Relaxed surfaces of TaAlIr (Cmcm)

Miller indices refer to the conventional cell with roughly a = 5.1 Å, b = 8.9 Å, c = 8.2 Å. A slab's termination, or an adsorbate's site, needn't be the most stable one. Unless it was free, the lattice is the bulk crystal's, which may come from another functional.

A (130) slab (20 Al, 20 Ir and 20 Ta atoms), relaxed in r2SCAN:
60
Lattice="8.0793 0 0 0 9.0086 0 0 0 27.5422" pbc="T T F"
Al 6.059 5.003 7.464
Ir 6.059 1.304 7.635
Al 0.147 0.061 8.482
Al 3.893 0.061 8.482
Ir 6.059 7.593 8.611
Ta 4.529 2.886 8.88
Ta 7.589 2.886 8.88
Ta 0.229 6.187 8.963
Ta 3.811 6.187 8.963
Al 2.02 4.172 9.077
Ir 2.02 1.759 9.18
Ir 2.02 8.124 9.808
Ir 6.059 5.227 9.93
Al 6.059 0.605 10.041
Ir 6.059 2.851 11.21
Al 0.109 4.318 11.217
Al 3.93 4.318 11.217
Ir 2.02 5.903 11.241
Ta 0.455 1.304 11.33
Ta 3.585 1.304 11.33
Ta 4.535 7.388 11.27
Ta 7.584 7.388 11.27
Al 2.02 8.064 12.37
Ir 6.059 0.59 12.518
Al 6.059 5.095 12.475
Ir 2.02 3.598 12.656
Ir 2.02 1.245 13.77
Ta 4.515 2.727 13.753
Ta 7.604 2.727 13.753
Ta 0.475 5.742 13.79
Ta 3.565 5.742 13.79
Ir 6.059 7.224 13.772
Al 0 8.739 13.771
Al 4.04 8.739 13.771
Ir 6.059 4.871 14.886
Ir 2.02 7.879 15.024
Al 2.02 3.374 15.067
Al 6.059 0.405 15.172
Ta 4.495 7.165 16.212
Ta 7.624 7.165 16.212
Ta 0.495 1.081 16.273
Ta 3.545 1.081 16.273
Ir 6.059 2.566 16.301
Al 4.149 4.151 16.325
Al 7.97 4.151 16.325
Ir 2.02 5.617 16.333
Al 2.02 7.864 17.501
Ir 2.02 3.242 17.612
Ir 6.059 0.345 17.734
Ir 6.059 6.71 18.362
Al 6.059 4.297 18.465
Ta 4.269 2.282 18.579
Ta 7.85 2.282 18.579
Ta 0.49 5.583 18.663
Ta 3.55 5.583 18.663
Ir 2.02 0.875 18.931
Al 4.186 8.407 19.06
Al 7.933 8.407 19.06
Ir 2.02 7.165 19.908
Al 2.02 3.466 20.079

A (130) slab (20 Al, 20 Ir and 20 Ta atoms), relaxed in r2SCAN with the first 24 atoms held:
60
Lattice="8.0793 0 0 0 9.0086 0 0 0 26.2857" pbc="T T F"
Ta 4.507 7.363 11.246
Ta 7.612 7.363 11.246
Ta 0.467 1.376 11.282
Ta 3.572 1.376 11.282
Ir 6.059 2.844 11.253
Al 0 4.369 11.264
Al 4.04 4.369 11.264
Ir 2.02 5.895 11.275
Ir 6.059 0.552 12.497
Ir 2.02 3.547 12.55
Al 2.02 8.035 12.486
Al 6.059 5.073 12.561
Ir 2.02 1.256 13.793
Ta 4.507 2.723 13.764
Ta 7.612 2.723 13.764
Ta 0.467 5.746 13.8
Ta 3.572 5.746 13.8
Ir 6.059 7.213 13.771
Al 0 8.739 13.782
Al 4.04 8.739 13.782
Al 2.02 3.396 15.004
Ir 6.059 4.922 15.014
Al 6.059 0.434 15.078
Ir 2.02 7.917 15.067
Al 2.02 7.667 7.42
Al 6.059 5.1 7.491
Ir 6.059 1.313 7.647
Ir 2.02 4.374 7.713
Ir 6.059 7.503 8.636
Al 0.039 8.964 8.576
Al 4.001 8.964 8.576
Ir 2.02 1.646 8.736
Ta 4.487 2.882 8.821
Ta 7.632 2.882 8.821
Ta 0.396 5.932 8.916
Ta 3.643 5.932 8.916
Al 6.059 0.612 10.041
Al 2.02 3.643 10.018
Ir 6.059 5.205 9.962
Ir 2.02 8.233 10
Ta 0.491 1.132 16.259
Ta 3.549 1.132 16.259
Ir 6.059 2.555 16.269
Al 4.069 4.111 16.258
Al 8.05 4.111 16.258
Ir 2.02 5.621 16.263
Ta 4.485 7.078 16.262
Ta 7.634 7.078 16.262
Al 2.02 7.794 17.575
Ir 6.059 0.317 17.665
Ir 2.02 3.321 17.695
Al 6.059 4.548 17.844
Ta 4.317 2.343 18.501
Ta 7.802 2.343 18.501
Ta 0.402 5.618 18.537
Ta 3.638 5.618 18.537
Ir 6.059 6.813 18.617
Ir 2.02 0.909 18.739
Al 4.131 8.483 19.005
Al 7.988 8.483 19.005

A (110) slab (24 Al, 24 Ir and 24 Ta atoms), relaxed in r2SCAN:
72
Lattice="8.0793 0 0 0 10.0858 0 0 0 28.3935" pbc="T T F"
Al 0.046 9.812 7.561
Al 3.994 9.812 7.561
Al 6.059 1.294 8.036
Al 6.059 6.33 8.003
Ir 6.059 8.77 8.215
Ir 6.059 3.975 8.493
Ir 2.02 0.014 8.867
Ir 2.02 5.4 8.925
Ta 0.418 2.175 9.215
Ta 3.621 2.175 9.215
Ta 0.48 7.46 9.167
Ta 3.56 7.46 9.167
Ir 6.059 2.164 10.413
Ta 4.544 4.789 10.437
Ta 7.575 4.789 10.437
Ir 6.059 7.294 10.395
Ta 4.562 9.818 10.585
Ta 7.557 9.818 10.585
Ir 2.02 3.479 10.908
Ir 2.02 8.554 11.089
Al 2.02 0.883 11.251
Al 2.02 5.915 11.292
Al 0.004 2.235 12
Al 4.036 2.235 12
Al 4.042 7.269 12.005
Al 8.077 7.269 12.005
Al 6.059 3.511 12.713
Ir 6.059 5.959 12.698
Ir 6.059 0.921 12.773
Al 6.059 8.532 12.769
Ir 2.02 2.276 13.408
Ta 0.478 4.726 13.459
Ta 3.562 4.726 13.459
Ir 2.02 7.283 13.463
Ta 0.484 9.747 13.493
Ta 3.556 9.747 13.493
Ta 4.523 2.137 14.901
Ta 7.596 2.137 14.901
Ir 6.059 4.602 14.93
Ta 4.518 7.158 14.935
Ta 7.601 7.158 14.935
Ir 6.059 9.608 14.985
Ir 2.02 0.878 15.621
Al 2.02 3.352 15.625
Ir 2.02 5.925 15.695
Al 2.02 8.374 15.68
Al 0.003 4.616 16.389
Al 4.037 4.616 16.389
Al 4.044 9.649 16.393
Al 8.075 9.649 16.393
Al 6.059 0.916 17.142
Al 6.059 5.969 17.101
Ir 6.059 3.33 17.304
Ir 6.059 8.406 17.486
Ta 0.522 2.066 17.809
Ta 3.517 2.066 17.809
Ir 2.02 4.59 17.999
Ta 0.504 7.095 17.956
Ta 3.536 7.095 17.956
Ir 2.02 9.72 17.98
Ta 4.52 4.425 19.227
Ta 7.599 4.425 19.227
Ta 4.458 9.709 19.179
Ta 7.661 9.709 19.179
Ir 6.059 1.785 19.527
Ir 6.059 6.484 19.468
Ir 2.02 7.909 19.9
Ir 2.02 3.115 20.178
Al 2.02 0.505 20.358
Al 2.02 5.555 20.391
Al 4.085 2.073 20.833
Al 8.034 2.073 20.833

A (111) slab (12 Al, 12 Ir and 12 Ta atoms), relaxed in r2SCAN with the first 12 atoms held:
36
Lattice="5.0429 0 0 2.2804 9.2469 0 0 0 26.0161" pbc="T T F"
Ta 4.865 4.575 11.38
Ir 3.608 7.116 11.928
Al 6.067 7.107 11.945
Al 0 0 12.253
Al 1.257 2.14 12.561
Ir 3.715 2.131 12.578
Ta 2.458 4.672 13.126
Ta 4.865 8.921 13.8
Ir 4.972 6.036 13.869
Al 5.043 3.53 14.218
Ir 5.113 1.023 14.567
Ta 2.458 7.385 14.636
Al 3.299 9.177 7.773
Ta 2.011 6.737 7.877
Ir 3.455 0.005 8.063
Al 2.162 2.19 8.209
Al 3.628 4.347 8.512
Ir 6.038 4.504 8.635
Ta 4.686 6.899 9.307
Ta 4.809 1.708 9.751
Ir 2.243 8.244 9.923
Al 2.33 5.627 10.396
Ir 2.369 3.143 10.544
Ta 2.476 0.314 10.768
Ta 2.567 2.387 15.219
Al 3.658 4.924 15.792
Ir 1.221 4.927 15.939
Al 4.998 7.138 16.055
Al 3.915 0.064 16.538
Ir 3.649 9.215 16.694
Ta 5.126 2.566 16.868
Ta 2.509 6.88 17.571
Ir 2.789 4.083 17.953
Al 2.516 1.694 18.091
Ta 5.156 5.161 18.296
Ir 5.213 7.65 18.428

A (100) slab (16 Al, 16 Ir and 16 Ta atoms), relaxed in r2SCAN:
48
Lattice="8.0793 0 0 0 8.5943 0 0 0 25.4248" pbc="T T F"
Ir 2.02 0.128 7.66
Ir 6.059 8.466 7.66
Al 2.02 2.746 8.665
Al 6.059 5.849 8.665
Al 0 4.297 8.816
Al 4.04 4.297 8.816
Ta 4.527 1.384 9.004
Ta 7.592 1.384 9.004
Ta 0.488 7.211 9.004
Ta 3.552 7.211 9.004
Ir 6.059 3.461 9.911
Ir 2.02 5.133 9.911
Ir 2.02 0.771 10.152
Ir 6.059 7.824 10.152
Al 0 0 11.51
Al 4.04 0 11.51
Al 6.059 1.479 11.451
Ta 0.511 2.854 11.459
Ta 3.529 2.854 11.459
Ta 4.55 5.74 11.459
Ta 7.569 5.74 11.459
Al 2.02 7.115 11.451
Ir 6.059 3.597 12.582
Ir 2.02 4.997 12.582
Ir 2.02 0.7 12.843
Ir 6.059 7.895 12.843
Al 0 4.297 13.915
Al 4.04 4.297 13.915
Ta 4.55 1.443 13.966
Ta 7.569 1.443 13.966
Al 2.02 2.818 13.974
Al 6.059 5.776 13.974
Ta 0.511 7.151 13.966
Ta 3.529 7.151 13.966
Ir 6.059 3.527 15.273
Ir 2.02 5.068 15.273
Ir 2.02 0.836 15.514
Ir 6.059 7.758 15.514
Ta 0.488 2.914 16.42
Ta 3.552 2.914 16.42
Ta 4.527 5.681 16.42
Ta 7.592 5.681 16.42
Al 0 0 16.608
Al 4.04 0 16.608
Al 6.059 1.551 16.759
Al 2.02 7.043 16.759
Ir 6.059 4.169 17.764
Ir 2.02 4.425 17.764

A (101) slab (20 Al, 20 Ir and 20 Ta atoms), relaxed in r2SCAN:
60
Lattice="8.5943 0 0 0 9.6508 0 0 0 25.9473" pbc="T T F"
Al 7.129 7.653 7.522
Al 8.555 0.001 8.399
Al 4.332 4.711 8.388
Ir 0.711 7.238 8.545
Ir 4.963 7.361 8.537
Ir 4.193 2.247 8.552
Ir 7.833 2.789 8.57
Ta 1.241 4.457 8.571
Ta 2.861 8.941 8.584
Ta 5.719 0.213 9.011
Ta 7.09 5.212 9.045
Al 1.587 1.746 9.402
Al 2.834 6.401 9.717
Ta 5.683 2.88 10.548
Ta 7.214 7.721 10.632
Ir 3.527 0.925 10.717
Ir 7.835 0.911 10.655
Ir 5.05 5.7 10.72
Ir 0.681 5.768 10.752
Al 0.03 3.26 10.853
Al 4.317 8.099 10.869
Ta 2.862 3.732 11.042
Ta 1.438 8.588 11.065
Al 5.781 0.233 11.904
Al 7.112 5.028 11.942
Ta 1.423 1.53 12.677
Ta 2.865 6.348 12.706
Ir 7.867 9.207 12.93
Al 4.297 1.938 12.974
Ir 0.727 4.32 13.017
Ir 5.022 4.347 12.951
Al 0 6.764 12.974
Ir 3.572 9.18 12.997
Ta 5.729 7.18 13.242
Ta 7.172 2.346 13.27
Al 2.813 3.644 14.043
Al 1.482 8.499 14.006
Ta 5.733 0.144 14.905
Ta 7.157 4.939 14.882
Al 8.565 0.617 15.095
Al 4.278 5.428 15.078
Ir 5.067 2.952 15.23
Ir 3.545 7.828 15.227
Ir 7.914 7.76 15.196
Ir 0.759 2.966 15.293
Ta 1.381 5.806 15.316
Ta 2.912 0.997 15.399
Al 5.76 7.126 16.23
Al 7.007 2.131 16.545
Ta 2.876 3.663 16.936
Ta 1.505 8.316 16.902
Ir 0.761 1.088 17.378
Ir 4.401 1.629 17.396
Ta 5.733 4.587 17.363
Ir 3.631 6.167 17.41
Ir 7.883 6.29 17.402
Ta 7.353 9.07 17.377
Al 0.04 3.876 17.548
Al 4.263 8.816 17.559
Al 1.466 5.875 18.426

A (131) slab (20 Al, 20 Ir and 20 Ta atoms), relaxed in r2SCAN with the first 24 atoms held:
60
Lattice="9.0086 0 0 4.3694 8.4625 0 0 0 26.4996" pbc="T T F"
Ta 2.993 3.405 11.09
Al 9.009 3.857 11.212
Ta 6.015 4.308 11.334
Ir 0.822 1.546 11.838
Al 5.343 1.565 11.777
Ir 10.534 5.788 11.802
Ta 6.015 7.273 12.258
Al 9.009 7.713 12.414
Ta 12.002 8.154 12.57
Ir 3.113 1.176 13.025
Ir 3.817 5.418 12.989
Al 8.305 5.399 13.05
Ta 7.632 2.656 13.494
Al 4.639 3.108 13.616
Ta 10.655 3.559 13.738
Al 0.973 0.816 14.181
Ir 5.461 0.797 14.242
Ir 6.165 5.039 14.206
Ta 10.655 6.523 14.661
Al 4.639 6.964 14.818
Ta 7.632 7.405 14.974
Ir 7.753 0.427 15.429
Ir 8.456 4.669 15.393
Al 3.936 4.65 15.454
Al 4.304 1.013 7.424
Ta 1.688 0.364 7.811
Ta 7.179 1.06 8.147
Al 8.224 6.946 8.083
Ir 12.232 6.993 8.32
Ir 2.687 2.732 8.511
Al 4.418 4.585 8.499
Al 9.342 2.515 8.891
Ta 7.315 4.363 8.948
Ta 10.527 5.069 9.027
Ir 5.841 6.564 9.205
Ir 5.219 2.341 9.305
Al 0.065 0.062 10.038
Ta 10.449 7.919 10.022
Ta 3.071 0.425 10.174
Ir 8.144 6.258 10.536
Ir 7.482 1.937 10.62
Al 3.769 6.118 10.647
Ta 3.268 1.889 15.842
Al 9.283 2.423 15.968
Ta 6.192 2.877 16.117
Al 5.512 0.097 16.575
Ir 1.113 0.02 16.67
Ir 10.836 4.316 16.755
Ta 6.242 5.852 16.982
Al 9.212 6.205 17.239
Ta 12.181 6.573 17.307
Ir 4.294 3.965 17.755
Ir 7.788 8.121 17.935
Ta 7.813 1.087 18.074
Ta 1.999 1.906 18.207
Al 8.932 3.822 18.233
Ir 6.667 3.272 18.598
Al 4.79 1.614 18.712
Ir 10.569 7.832 18.869
Al 5.367 7.694 19.029
